Relaxed structures from a DFT study of OH adsorbed on hydroxylated anatase TiO2(001), with 4.7 terminal OH per nm²

They can include metastable forms and reference structures, such as a clean host or a free molecule. Learned potentials proposed many of the starting structures, and made any amorphous part.

A slab (H13O79Ti36, net moment 1 μB), relaxed in r2SCAN+rVV10 with the first 63 atoms held:
128
Lattice="11.3252 0 0 0 11.3252 0 0 0 29" pbc="T T F"
H 8.209 0.358 5
H 1.219 0.565 5.51
H 5.074 3.08 5.616
O 7.602 0.597 5.709
H 11.316 2.146 5.725
O 0.296 0.587 5.818
O 3.492 0.589 5.821
H 3.692 1.567 5.768
H 7.426 2.144 5.76
O 11.254 3.138 5.788
O 4.137 3.077 5.883
O 7.269 3.125 5.881
O 0.017 5.879 6.621
O 3.733 5.895 6.627
O 7.56 5.909 6.598
O 11.28 9.149 6.622
O 3.805 9.166 6.598
O 7.571 9.197 6.658
Ti 11.31 4.165 7.205
Ti 3.755 10.856 7.22
Ti 7.536 10.867 7.233
Ti 3.772 4.221 7.28
Ti 7.527 4.213 7.252
Ti 11.322 10.812 7.269
Ti -0.001 7.499 7.414
Ti 3.772 7.538 7.405
Ti 7.549 7.511 7.417
O 9.453 11.131 7.65
O 5.666 11.151 7.643
O 1.909 3.917 7.657
O 9.411 4.004 7.693
O 5.644 4.198 7.778
O 5.663 7.532 7.775
O 9.434 7.519 7.785
O 1.884 7.566 7.78
O 1.871 10.9 7.752
O 3.765 3.738 9.233
O 7.541 3.722 9.218
O 11.323 3.737 9.187
O 7.551 11.246 9.197
O 11.315 11.25 9.237
O 3.781 11.277 9.204
O 3.774 7.502 9.328
O 7.546 7.479 9.333
O 11.324 7.494 9.337
Ti 1.874 3.714 9.639
Ti 9.431 3.734 9.633
Ti 5.655 11.305 9.639
Ti 9.438 11.298 9.65
Ti 5.659 3.75 9.663
Ti 1.887 7.501 9.727
Ti 5.658 7.518 9.728
Ti 9.437 7.51 9.728
Ti 1.89 11.271 9.658
O 1.877 1.839 10.058
O 5.665 1.846 10.059
O 9.434 1.844 10.06
O 1.883 5.615 10.093
O 5.657 5.631 10.125
O 9.435 5.617 10.103
O 1.894 9.389 10.119
O 5.66 9.404 10.093
O 9.427 9.398 10.096
O 5.652 11.286 11.602
O 9.427 11.294 11.638
O 1.851 3.725 11.686
O 5.666 3.723 11.693
O 9.459 3.729 11.679
O 1.938 7.515 11.675
O 5.663 7.52 11.698
O 9.376 7.515 11.681
O 1.899 11.289 11.655
Ti 1.892 9.41 12.039
Ti 5.66 9.409 12.03
Ti 9.424 9.415 12.027
Ti 1.869 1.841 12.117
Ti 5.661 1.824 12.085
Ti 9.459 1.861 12.107
Ti 1.887 5.615 12.088
Ti 5.673 5.587 12.118
Ti 9.428 5.602 12.105
O 3.777 9.441 12.441
O 7.541 9.438 12.431
O 11.322 9.381 12.415
O 3.767 1.846 12.54
O 7.556 1.824 12.518
O 11.318 1.766 12.528
O 3.782 5.64 12.524
O 11.314 5.757 12.475
O 7.539 5.634 12.569
O 5.671 1.376 13.968
O 1.893 5.859 14.027
O 1.88 9.368 13.992
O 5.661 9.413 13.992
O 9.437 9.369 13.975
O 1.894 1.68 14.103
O 9.413 1.716 14.103
O 5.635 5.74 14.119
O 9.451 5.737 14.079
O 0.251 3.758 14.341
Ti 7.547 9.375 14.348
Ti 11.319 9.357 14.32
H 1.221 3.721 14.403
Ti 3.774 9.4 14.354
Ti 3.79 1.378 14.505
Ti 7.542 1.364 14.474
Ti 11.301 5.927 14.472
Ti 3.779 6.053 14.488
Ti 11.295 1.504 14.611
Ti 7.547 6.012 14.567
O 11.309 7.653 15.021
O 11.307 11.079 15.012
O 3.78 7.726 15.103
O 7.548 7.728 15.117
O 7.608 11.02 15.135
O 3.728 11.016 15.164
O 4.096 2.457 15.885
O 7.157 2.48 15.883
H 3.904 3.436 15.976
O 3.522 4.943 15.956
O 7.601 5.024 16.018
H 6.211 2.476 16.124
H 7.524 4.034 16.066
O 0.215 4.961 16.129
O 11.218 2.183 16.337
H 11.199 4.09 16.43
H 2.652 5.011 16.377
H 11.12 1.537 17.045

A slab (H13O79Ti36, net moment 1 μB), relaxed in r2SCAN+rVV10 with the first 63 atoms held:
128
Lattice="11.3252 0 0 0 11.3252 0 0 0 29" pbc="T T F"
H 8.209 0.358 5
H 1.219 0.565 5.51
H 5.074 3.08 5.616
O 7.602 0.597 5.709
H 11.316 2.146 5.725
O 0.296 0.587 5.818
O 3.492 0.589 5.821
H 3.692 1.567 5.768
H 7.426 2.144 5.76
O 11.254 3.138 5.788
O 4.137 3.077 5.883
O 7.269 3.125 5.881
O 0.017 5.879 6.621
O 3.733 5.895 6.627
O 7.56 5.909 6.598
O 11.28 9.149 6.622
O 3.805 9.166 6.598
O 7.571 9.197 6.658
Ti 11.31 4.165 7.205
Ti 3.755 10.856 7.22
Ti 7.536 10.867 7.233
Ti 3.772 4.221 7.28
Ti 7.527 4.213 7.252
Ti 11.322 10.812 7.269
Ti -0.001 7.499 7.414
Ti 3.772 7.538 7.405
Ti 7.549 7.511 7.417
O 9.453 11.131 7.65
O 5.666 11.151 7.643
O 1.909 3.917 7.657
O 9.411 4.004 7.693
O 5.644 4.198 7.778
O 5.663 7.532 7.775
O 9.434 7.519 7.785
O 1.884 7.566 7.78
O 1.871 10.9 7.752
O 3.765 3.738 9.233
O 7.541 3.722 9.218
O 11.323 3.737 9.187
O 7.551 11.246 9.197
O 11.315 11.25 9.237
O 3.781 11.277 9.204
O 3.774 7.502 9.328
O 7.546 7.479 9.333
O 11.324 7.494 9.337
Ti 1.874 3.714 9.639
Ti 9.431 3.734 9.633
Ti 5.655 11.305 9.639
Ti 9.438 11.298 9.65
Ti 5.659 3.75 9.663
Ti 1.887 7.501 9.727
Ti 5.658 7.518 9.728
Ti 9.437 7.51 9.728
Ti 1.89 11.271 9.658
O 1.877 1.839 10.058
O 5.665 1.846 10.059
O 9.434 1.844 10.06
O 1.883 5.615 10.093
O 5.657 5.631 10.125
O 9.435 5.617 10.103
O 1.894 9.389 10.119
O 5.66 9.404 10.093
O 9.427 9.398 10.096
O 5.654 11.286 11.601
O 9.424 11.293 11.64
O 1.843 3.722 11.673
O 5.664 3.722 11.693
O 9.46 3.73 11.692
O 1.936 7.511 11.68
O 5.661 7.52 11.697
O 9.375 7.519 11.676
O 1.897 11.291 11.653
Ti 1.89 9.409 12.037
Ti 5.66 9.409 12.031
Ti 9.422 9.417 12.029
Ti 1.865 1.849 12.117
Ti 5.656 1.823 12.084
Ti 9.45 1.858 12.107
Ti 1.876 5.601 12.091
Ti 5.663 5.587 12.114
Ti 9.421 5.618 12.108
O 3.776 9.442 12.437
O 7.54 9.433 12.435
O 11.319 9.38 12.417
O 3.767 1.849 12.537
O 7.558 1.819 12.521
O 11.316 1.757 12.534
O 3.777 5.642 12.524
O 11.322 5.759 12.48
O 7.533 5.63 12.56
O 5.671 1.373 13.966
O 1.888 5.779 14.043
O 1.878 9.381 13.989
O 5.657 9.414 13.992
O 9.436 9.357 13.98
O 1.894 1.685 14.095
O 9.409 1.717 14.121
O 5.635 5.742 14.116
O 9.439 5.827 14.053
O 11.105 3.753 14.34
Ti 3.771 9.401 14.348
Ti 11.318 9.352 14.321
Ti 7.544 9.37 14.355
Ti 3.795 1.384 14.504
Ti 7.544 1.353 14.478
H 10.149 3.732 14.528
Ti 0.021 5.923 14.481
Ti 3.787 6.038 14.486
Ti 0.032 1.495 14.604
Ti 7.554 6.026 14.554
O 0.015 7.652 15.027
O 11.311 11.077 15.016
O 3.76 7.718 15.081
O 7.526 7.736 15.139
O 7.606 11.013 15.143
O 3.724 11.022 15.158
O 4.107 2.454 15.888
O 7.147 2.468 15.887
H 3.928 3.438 15.971
H 7.506 4.007 16.039
O 3.574 4.951 15.978
O 7.634 4.992 15.971
H 6.199 2.46 16.122
O 0.112 4.946 16.115
O 0.073 2.196 16.334
H 0.125 4.007 16.422
H 2.688 4.987 16.365
H 0.104 1.558 17.055

A slab (H13O79Ti36, net moment 1 μB), relaxed in r2SCAN+rVV10 with the first 63 atoms held:
128
Lattice="11.3252 0 0 0 11.3252 0 0 0 29" pbc="T T F"
H 8.209 0.358 5
H 1.219 0.565 5.51
H 5.074 3.08 5.616
O 7.602 0.597 5.709
H 11.316 2.146 5.725
O 0.296 0.587 5.818
O 3.492 0.589 5.821
H 3.692 1.567 5.768
H 7.426 2.144 5.76
O 11.254 3.138 5.788
O 4.137 3.077 5.883
O 7.269 3.125 5.881
O 0.017 5.879 6.621
O 3.733 5.895 6.627
O 7.56 5.909 6.598
O 11.28 9.149 6.622
O 3.805 9.166 6.598
O 7.571 9.197 6.658
Ti 11.31 4.165 7.205
Ti 3.755 10.856 7.22
Ti 7.536 10.867 7.233
Ti 3.772 4.221 7.28
Ti 7.527 4.213 7.252
Ti 11.322 10.812 7.269
Ti -0.001 7.499 7.414
Ti 3.772 7.538 7.405
Ti 7.549 7.511 7.417
O 9.453 11.131 7.65
O 5.666 11.151 7.643
O 1.909 3.917 7.657
O 9.411 4.004 7.693
O 5.644 4.198 7.778
O 5.663 7.532 7.775
O 9.434 7.519 7.785
O 1.884 7.566 7.78
O 1.871 10.9 7.752
O 3.765 3.738 9.233
O 7.541 3.722 9.218
O 11.323 3.737 9.187
O 7.551 11.246 9.197
O 11.315 11.25 9.237
O 3.781 11.277 9.204
O 3.774 7.502 9.328
O 7.546 7.479 9.333
O 11.324 7.494 9.337
Ti 1.874 3.714 9.639
Ti 9.431 3.734 9.633
Ti 5.655 11.305 9.639
Ti 9.438 11.298 9.65
Ti 5.659 3.75 9.663
Ti 1.887 7.501 9.727
Ti 5.658 7.518 9.728
Ti 9.437 7.51 9.728
Ti 1.89 11.271 9.658
O 1.877 1.839 10.058
O 5.665 1.846 10.059
O 9.434 1.844 10.06
O 1.883 5.615 10.093
O 5.657 5.631 10.125
O 9.435 5.617 10.103
O 1.894 9.389 10.119
O 5.66 9.404 10.093
O 9.427 9.398 10.096
O 5.639 11.285 11.603
O 9.458 11.297 11.647
O 1.897 3.721 11.663
O 5.659 3.717 11.696
O 9.385 3.726 11.663
O 1.877 7.51 11.668
O 5.662 7.52 11.701
O 9.449 7.504 11.691
O 1.866 11.297 11.664
Ti 1.865 9.412 12.046
Ti 5.673 9.41 12.032
Ti 9.48 9.413 12.05
Ti 5.636 1.823 12.08
Ti 1.874 1.866 12.095
Ti 9.406 1.873 12.081
Ti 1.882 5.614 12.088
Ti 5.667 5.587 12.122
Ti 9.423 5.6 12.121
O 3.778 9.412 12.433
O 7.565 9.412 12.428
O 3.747 1.825 12.54
O 7.528 1.786 12.494
O 11.301 1.872 12.515
O 3.778 5.624 12.52
O 11.32 5.551 12.523
O 0.012 9.377 12.472
O 7.534 5.637 12.565
O 5.648 1.428 13.988
O 1.894 6.025 13.977
O 1.89 9.365 13.991
O 9.46 9.37 13.998
O 5.673 9.506 13.988
O 1.856 1.77 14.1
O 9.384 1.839 14.078
O 5.628 5.753 14.114
O 9.443 5.776 14.07
Ti 3.801 9.416 14.337
Ti 7.582 9.398 14.336
Ti 3.766 1.411 14.517
Ti 7.53 1.4 14.467
Ti 11.295 1.558 14.474
Ti 0.005 5.995 14.49
Ti 3.769 6.083 14.472
Ti 0.037 9.343 14.458
Ti 7.55 6.036 14.56
O 11.15 11.195 14.91
O 11.244 7.676 15.113
O 3.826 7.768 15.103
O 7.519 7.758 15.103
O 7.641 11.067 15.108
O 3.637 11.046 15.168
O 4.038 2.477 15.906
O 7.183 2.496 15.909
O 0.314 4.94 15.883
O 3.393 4.952 15.882
H 3.831 3.458 15.969
O 7.592 5.05 16.012
O 11.242 2.448 16.108
H 0.131 3.974 16.066
H 7.52 4.06 16.063
H 2.445 4.941 16.116
H 6.252 2.482 16.194
H 1.586 10.39 16.286
O 0.731 9.926 16.371
H 10.576 2.211 16.763

A slab (H13O79Ti36, net moment 1 μB), relaxed in r2SCAN+rVV10 with the first 63 atoms held:
128
Lattice="11.3252 0 0 0 11.3252 0 0 0 29" pbc="T T F"
H 8.209 0.358 5
H 1.219 0.565 5.51
H 5.074 3.08 5.616
O 7.602 0.597 5.709
H 11.316 2.146 5.725
O 0.296 0.587 5.818
O 3.492 0.589 5.821
H 3.692 1.567 5.768
H 7.426 2.144 5.76
O 11.254 3.138 5.788
O 4.137 3.077 5.883
O 7.269 3.125 5.881
O 0.017 5.879 6.621
O 3.733 5.895 6.627
O 7.56 5.909 6.598
O 11.28 9.149 6.622
O 3.805 9.166 6.598
O 7.571 9.197 6.658
Ti 11.31 4.165 7.205
Ti 3.755 10.856 7.22
Ti 7.536 10.867 7.233
Ti 3.772 4.221 7.28
Ti 7.527 4.213 7.252
Ti 11.322 10.812 7.269
Ti -0.001 7.499 7.414
Ti 3.772 7.538 7.405
Ti 7.549 7.511 7.417
O 9.453 11.131 7.65
O 5.666 11.151 7.643
O 1.909 3.917 7.657
O 9.411 4.004 7.693
O 5.644 4.198 7.778
O 5.663 7.532 7.775
O 9.434 7.519 7.785
O 1.884 7.566 7.78
O 1.871 10.9 7.752
O 3.765 3.738 9.233
O 7.541 3.722 9.218
O 11.323 3.737 9.187
O 7.551 11.246 9.197
O 11.315 11.25 9.237
O 3.781 11.277 9.204
O 3.774 7.502 9.328
O 7.546 7.479 9.333
O 11.324 7.494 9.337
Ti 1.874 3.714 9.639
Ti 9.431 3.734 9.633
Ti 5.655 11.305 9.639
Ti 9.438 11.298 9.65
Ti 5.659 3.75 9.663
Ti 1.887 7.501 9.727
Ti 5.658 7.518 9.728
Ti 9.437 7.51 9.728
Ti 1.89 11.271 9.658
O 1.877 1.839 10.058
O 5.665 1.846 10.059
O 9.434 1.844 10.06
O 1.883 5.615 10.093
O 5.657 5.631 10.125
O 9.435 5.617 10.103
O 1.894 9.389 10.119
O 5.66 9.404 10.093
O 9.427 9.398 10.096
O 1.89 11.292 11.648
O 5.656 11.287 11.607
O 9.436 11.298 11.638
O 1.862 3.722 11.671
O 5.663 3.731 11.695
O 9.446 3.731 11.679
O 1.905 7.502 11.692
O 5.656 7.517 11.692
O 9.409 7.512 11.683
Ti 1.889 9.406 12.04
Ti 5.659 9.413 12.032
Ti 9.429 9.417 12.029
Ti 1.889 1.84 12.116
Ti 5.661 1.833 12.083
Ti 9.441 1.86 12.106
Ti 1.892 5.585 12.095
Ti 5.659 5.598 12.125
Ti 9.414 5.598 12.097
O 3.776 9.427 12.432
O 7.543 9.42 12.427
O 11.321 9.407 12.416
O 7.558 1.831 12.509
O 3.774 1.851 12.526
O 11.319 5.679 12.488
O 11.318 1.822 12.556
O 3.76 5.624 12.55
O 7.544 5.623 12.568
O 5.677 1.425 13.971
O 1.883 9.44 13.979
O 5.659 9.413 13.986
O 9.436 9.411 13.972
O 1.901 1.626 14.064
O 9.413 1.695 14.088
O 1.859 5.793 14.098
O 5.64 5.83 14.093
O 9.452 5.872 14.067
Ti 11.321 9.442 14.337
Ti 0 6.147 14.417
Ti 3.772 9.41 14.354
Ti 7.546 9.393 14.351
Ti 0.006 1.435 14.54
Ti 3.796 1.384 14.506
Ti 7.549 1.381 14.481
Ti 3.776 6.058 14.528
Ti 7.542 6.058 14.561
O 3.73 7.747 15.113
O 0.025 7.801 15.114
O 7.548 7.768 15.145
O 7.582 11.041 15.133
O 11.312 11.072 15.141
O 3.759 11.027 15.165
O 11.04 4.995 15.834
O 4.056 2.452 15.894
O 7.198 2.494 15.901
H 11.058 3.428 15.923
H 4 3.455 15.934
O 0.014 2.473 15.987
H 7.529 4.042 16.04
O 3.709 4.972 15.973
O 7.606 5.034 15.977
H 6.276 2.451 16.21
H 2.912 4.876 16.567
H 1.355 3.451 17.147
O 1.673 4.308 17.479
H 0.871 4.829 17.608
